Relaxed point defects in Cd3Zn2TeSe4 (Imm2)

Each is one defect in a periodic cell, named by the atoms that it adds and removes. Nearby atoms may have rearranged, and its site needn't be the most stable one. Unless it was free, the lattice is the bulk crystal's, which may come from another functional.

One interstitial Ag atom (AgCd15Se20Te5Zn10), relaxed in r2SCAN+rVV10 with the lattice free:
51
Lattice="4.1954 0 -11.9099 -12.6381 0 5.9366 18.9571 10.82 -8.9049" pbc="T T T"
Cd 16.846 8.399 -17.695
Se 14.747 8.462 -16.099
Zn 10.522 6.41 -14.732
Se 8.408 6.298 -13.408
Se 12.631 6.351 -13.399
Zn 8.424 4.444 -11.767
Zn 4.203 4.457 -11.764
Cd 8.409 8.362 -11.769
Cd 12.647 8.417 -11.749
Se 6.312 4.516 -10.431
Se 2.089 4.568 -10.439
Te 2.264 0.023 -10.244
Se 10.514 8.427 -10.179
Se 6.316 8.385 -10.114
Se 14.732 8.47 -10.121
Cd 6.328 2.45 -8.781
Cd -2.111 2.468 -8.79
Cd 2.09 2.504 -8.801
Zn 6.311 6.325 -8.761
Zn 2.105 6.423 -8.799
Zn 10.525 6.415 -8.764
Ag -0.04 0.023 -8.647
Se 4.196 6.295 -7.438
Se 8.424 6.285 -7.432
Se -4.211 2.404 -7.194
Se 4.195 2.439 -7.21
Se -0.003 2.481 -7.145
Cd -4.209 0.023 -6.023
Cd -0.006 0.023 -5.858
Zn 8.421 4.436 -5.796
Zn -0.008 4.541 -5.792
Zn 4.206 4.451 -5.796
Cd 8.455 8.346 -5.793
Cd 4.185 8.366 -5.798
Se 6.316 4.546 -4.456
Se -2.123 4.571 -4.47
Se 2.105 4.581 -4.463
Te -6.347 0.023 -4.234
Se 6.319 8.417 -4.24
Te -2.162 0.023 -4.143
Cd -2.134 2.5 -2.829
Cd 2.136 2.521 -2.825
Zn 2.102 6.431 -2.827
Se -0.003 6.32 -1.488
Se 0 2.449 -1.272
Se -4.225 2.397 -1.216
Cd -8.635 0.023 -0.265
Cd -4.206 0.023 -0.024
Te -6.501 0.023 1.63
Te -10.494 0.023 1.814
Cd -12.473 0.023 5.667

One interstitial Cu atom (Cd24CuSe32Te8Zn16), relaxed in r2SCAN+rVV10 with the lattice free:
81
Lattice="-8.4371 -0.0059 -5.944 -8.4371 0.006 5.944 0 21.5549 -17.8109" pbc="T T T"
Cu -8.437 20.647 -21.014
Se -8.437 19.21 -19.018
Cd -12.59 21.551 -17.965
Cd -4.283 21.551 -17.965
Zn -8.437 17.054 -17.652
Se -10.536 17.04 -16.323
Se -6.337 17.04 -16.323
Zn -10.54 15.169 -14.688
Zn -6.333 15.169 -14.688
Cd -14.662 19.008 -14.655
Cd -2.211 19.008 -14.655
Cd -10.499 19.113 -14.686
Cd -6.374 19.113 -14.686
Se -12.654 15.279 -13.357
Se -8.437 15.305 -13.351
Se -4.219 15.279 -13.357
Te -8.437 10.783 -13.078
Se -12.601 19.151 -13.067
Se -4.272 19.151 -13.067
Se -8.437 19.219 -13.037
Cd -8.437 8.345 -11.707
Cd -12.657 13.208 -11.709
Cd -8.437 13.224 -11.715
Cd -4.217 13.208 -11.709
Zn -12.662 17.105 -11.704
Zn -4.212 17.105 -11.704
Zn -8.437 17.152 -11.714
Se -10.549 17.004 -10.382
Se -6.325 17.004 -10.382
Se -10.547 8.403 -10.125
Se -6.326 8.403 -10.125
Se -10.545 13.133 -10.129
Se -6.329 13.133 -10.129
Se -14.766 13.158 -10.123
Se -2.107 13.158 -10.123
Cd -14.766 10.787 -8.94
Cd -10.545 10.767 -8.939
Cd -6.328 10.767 -8.939
Cd -2.108 10.787 -8.94
Zn -10.546 6.389 -8.742
Zn -6.327 6.389 -8.742
Zn -10.556 15.141 -8.747
Zn -6.317 15.141 -8.747
Se -12.656 6.272 -7.41
Se -8.437 6.269 -7.41
Se -4.217 6.272 -7.41
Se -8.437 15.278 -7.428
Se -8.437 2.379 -7.125
Te -12.655 10.779 -7.136
Te -8.437 10.776 -7.134
Te -4.218 10.779 -7.136
Cd -8.437 0.031 -5.944
Zn -12.657 4.44 -5.755
Zn -8.437 4.43 -5.768
Zn -4.216 4.44 -5.755
Cd -12.655 8.342 -5.766
Cd -8.437 8.337 -5.762
Cd -4.219 8.342 -5.766
Cd -8.437 13.211 -5.765
Se -14.769 4.535 -4.433
Se -2.104 4.535 -4.433
Se -10.544 4.553 -4.435
Se -6.329 4.553 -4.435
Se -10.547 8.425 -4.181
Se -6.327 8.425 -4.181
Te -10.641 0.032 -4.109
Te -6.233 0.032 -4.109
Cd -14.779 2.468 -2.796
Cd -10.559 2.53 -2.757
Cd -6.314 2.53 -2.757
Cd -2.094 2.468 -2.796
Zn -10.545 6.414 -2.798
Zn -6.328 6.414 -2.798
Se -8.437 6.29 -1.467
Se -12.68 2.411 -1.19
Se -8.437 2.408 -1.198
Se -4.193 2.411 -1.19
Cd -8.437 0.053 0.016
Zn -8.437 4.448 0.172
Te -10.584 0.018 1.78
Te -6.29 0.018 1.78

One interstitial H atom (Cd24HSe32Te8Zn16, net moment 1 μB), relaxed in r2SCAN+rVV10 with the lattice free:
81
Lattice="-8.4267 -0.0002 -5.9111 -8.4182 -0.0004 5.899 0.0136 21.5901 17.7147" pbc="T T T"
Cd -8.344 0.001 -5.833
Te -10.512 0 -4.098
Te -6.239 0 -3.988
H -7.1 0 -1.972
Se -8.474 2.524 -1.226
Cd -8.185 0.001 -0.331
Cd -12.587 0.001 -0.049
Cd -4.197 0.002 0
Zn -8.461 4.503 0.168
Se -10.556 4.518 1.504
Se -6.335 4.529 1.473
Te -10.345 0 1.566
Te -6.329 0.001 1.77
Cd -10.521 2.362 3.06
Cd -6.372 2.457 3.106
Cd -2.162 2.478 3.126
Cd -14.757 2.587 3.145
Zn -10.559 6.385 3.105
Zn -6.33 6.381 3.1
Se -12.667 6.271 4.425
Se -8.444 6.257 4.421
Se -4.224 6.275 4.431
Se -8.45 2.34 4.721
Se -12.622 2.36 4.673
Se -4.271 2.383 4.707
Te -8.445 10.77 4.708
Zn -12.644 4.398 6.032
Zn -8.457 4.396 6.04
Zn -4.213 4.421 6.057
Cd -12.657 8.34 6.057
Cd -8.44 8.323 6.055
Cd -4.225 8.345 6.062
Cd -8.439 13.2 6.076
Se -10.554 4.537 7.377
Se -6.338 4.573 7.355
Se -14.756 8.416 7.646
Se -10.548 8.427 7.633
Se -6.336 8.437 7.637
Se -2.13 8.418 7.657
Se -10.549 13.174 7.651
Se -6.33 13.175 7.653
Cd -14.749 10.789 8.813
Cd -10.549 10.794 8.812
Cd -6.327 10.802 8.82
Cd -2.126 10.797 8.817
Zn -10.544 6.403 8.997
Zn -6.341 6.418 9.004
Zn -10.551 15.206 9.011
Zn -6.322 15.211 9.006
Se -8.444 6.335 10.334
Se -12.659 15.32 10.332
Se -8.436 15.335 10.327
Se -4.217 15.317 10.337
Te -12.648 10.798 10.621
Te -8.44 10.821 10.613
Te -4.226 10.794 10.627
Se -8.442 19.252 10.627
Zn -12.636 17.194 11.939
Zn -8.45 17.196 11.946
Cd -8.439 8.391 11.98
Cd -4.217 13.247 11.968
Cd -12.649 13.251 11.962
Cd -8.432 13.268 11.961
Zn -4.205 17.171 11.963
Se -6.331 17.018 13.261
Se -14.746 17.063 13.279
Se -10.547 17.054 13.283
Se -2.122 17.074 13.321
Se -10.54 13.165 13.538
Se -6.328 13.154 13.543
Zn -10.536 15.188 14.903
Zn -6.333 15.174 14.91
Cd -14.782 19.135 14.91
Cd -10.572 19.114 14.931
Cd -2.087 19.229 14.877
Cd -6.323 19.004 14.962
Se -8.436 15.256 16.241
Se -8.458 19.067 16.49
Se -12.682 19.209 16.512
Se -4.187 19.232 16.49
Zn -8.445 17.089 17.884

One interstitial S atom (Cd24SSe32Te8Zn16), relaxed in r2SCAN+rVV10 with the lattice free:
81
Lattice="-8.4219 -0.0232 -5.8964 -8.4219 0.023 5.8964 -0.0002 21.7088 -17.6072" pbc="T T T"
Se -8.443 19.306 -18.77
Cd -8.443 21.658 -17.586
Zn -8.443 17.266 -17.422
Se -10.557 17.165 -16.101
Se -6.329 17.165 -16.101
Te -10.561 21.703 -15.804
Te -6.325 21.703 -15.804
Zn -10.567 15.29 -14.5
Zn -6.319 15.29 -14.5
Cd -10.563 19.241 -14.477
Cd -6.323 19.241 -14.476
Cd -14.766 19.325 -14.462
Cd -2.119 19.325 -14.462
Te -8.443 10.024 -13.34
Se -8.443 15.477 -13.185
Se -12.619 15.469 -13.113
Se -4.267 15.469 -13.113
Se -12.658 19.358 -12.885
Se -8.443 19.365 -12.915
Se -4.228 19.358 -12.885
Cd -12.669 13.314 -11.578
Cd -4.217 13.314 -11.578
Zn -12.629 17.336 -11.509
Zn -4.257 17.336 -11.509
Zn -8.443 17.354 -11.544
Cd -8.443 7.861 -11.436
Cd -8.443 13.689 -11.315
S -8.443 11.176 -11.242
Se -10.532 17.274 -10.187
Se -6.354 17.274 -10.187
Se -10.595 8.361 -10.029
Se -6.29 8.361 -10.029
Se -14.787 13.267 -9.972
Se -2.098 13.268 -9.972
Se -10.662 13.452 -9.88
Se -6.224 13.452 -9.88
Cd -10.384 10.89 -9.109
Cd -6.502 10.89 -9.109
Cd -14.605 10.858 -8.907
Cd -2.281 10.858 -8.907
Zn -10.579 6.338 -8.673
Zn -6.307 6.338 -8.673
Zn -10.596 15.452 -8.53
Zn -6.289 15.452 -8.53
Se -12.68 6.263 -7.358
Se -8.443 6.284 -7.367
Se -4.205 6.264 -7.358
Se -8.443 15.468 -7.252
Se -8.443 2.367 -7.09
Te -12.525 10.9 -7.11
Te -8.443 10.873 -7.085
Te -4.361 10.9 -7.11
Zn -8.443 4.418 -5.759
Cd -12.673 8.409 -5.814
Cd -8.443 8.396 -5.769
Cd -4.213 8.409 -5.814
Zn -12.674 4.4 -5.74
Zn -4.212 4.4 -5.74
Cd -8.443 13.318 -5.715
Se -14.769 4.493 -4.4
Se -10.555 4.529 -4.437
Se -6.33 4.529 -4.437
Se -2.116 4.494 -4.4
Se -10.572 8.453 -4.194
Se -6.314 8.453 -4.194
Te -10.549 0.017 -4.129
Te -6.336 0.017 -4.129
Cd -14.752 2.429 -2.762
Cd -2.134 2.43 -2.762
Cd -10.539 2.473 -2.791
Cd -6.347 2.473 -2.791
Zn -10.555 6.407 -2.838
Zn -6.33 6.407 -2.838
Se -8.443 6.089 -1.531
Se -8.443 2.287 -1.201
Se -12.635 2.388 -1.197
Se -4.25 2.388 -1.197
Cd -12.645 0.012 -0.027
Cd -4.241 0.012 -0.027
Zn -8.443 4.292 0.161
Cd -8.443 0.03 5.863

One interstitial O atom (Cd24OSe32Te8Zn16), relaxed in r2SCAN+rVV10 with the lattice free:
81
Lattice="-8.3953 0 -5.9704 -8.3791 0 5.9475 0.0244 21.5445 17.8769" pbc="T T T"
Te -10.484 0.01 -4.192
Te -6.285 0.015 -4.187
Se -8.378 2.387 -1.234
Cd -12.568 0.017 -0.056
Cd -8.375 0.028 -0.041
Cd -4.18 0.018 -0.045
Zn -8.373 4.408 0.133
Se -10.465 4.527 1.488
Se -6.282 4.518 1.493
Te -10.476 0.024 1.767
Te -6.277 0.019 1.772
Cd -2.081 2.448 3.141
Cd -14.656 2.454 3.123
Cd -10.459 2.462 3.129
Cd -6.273 2.455 3.137
Zn -10.496 6.368 3.141
Zn -6.25 6.342 3.164
Se -12.595 6.247 4.464
Se -8.376 6.224 4.456
Se -4.152 6.254 4.492
Se -12.561 2.381 4.72
Se -8.37 2.367 4.73
Se -4.177 2.383 4.735
Te -8.446 10.79 4.777
Cd -8.366 0.007 5.918
Zn -12.57 4.397 6.102
Zn -8.37 4.389 6.101
Zn -4.161 4.4 6.117
Cd -12.63 8.338 6.072
Cd -8.35 8.297 6.076
Cd -4.078 8.38 6.07
Cd -8.35 13.282 6.076
Se -10.467 4.504 7.439
Se -6.271 4.507 7.44
Se -10.491 8.344 7.61
Se -6.225 8.364 7.621
Se -10.491 13.235 7.61
Se -6.225 13.215 7.621
Se -14.627 8.384 7.795
Se -2.081 8.412 7.793
Cd -10.478 10.79 8.571
Cd -6.372 10.79 8.636
Cd -14.692 10.79 8.944
Zn -6.259 6.376 9.049
Cd -2.233 10.789 9.011
Zn -6.259 15.203 9.049
Zn -10.479 6.369 9.056
Zn -10.479 15.21 9.056
O -8.422 10.79 9.322
Se -8.363 6.264 10.397
Se -12.531 15.325 10.44
Se -8.363 15.315 10.397
Se -4.2 15.332 10.435
Te -12.442 10.79 10.576
Te -4.464 10.789 10.681
Se -8.361 19.192 10.684
Te -8.609 10.79 11.283
Cd -12.457 13.199 12.017
Cd -4.234 13.241 12.042
Zn -12.54 17.179 12.065
Zn -8.357 17.171 12.051
Zn -4.174 17.182 12.072
Cd -8.31 8.17 12.186
Cd -8.31 13.409 12.186
Se -14.65 17.072 13.388
Se -10.448 17.052 13.406
Se -6.266 17.061 13.411
Se -2.072 17.075 13.409
Se -10.46 13.167 13.741
Se -6.232 13.195 13.765
Cd -14.639 19.125 15.041
Cd -10.443 19.117 15.047
Zn -10.48 15.211 15.059
Zn -6.233 15.237 15.082
Cd -6.257 19.124 15.055
Cd -2.065 19.131 15.059
Se -8.36 15.355 16.374
Se -12.545 19.198 16.638
Se -8.353 19.212 16.648
Se -4.161 19.196 16.653
Zn -8.354 17.19 18.019
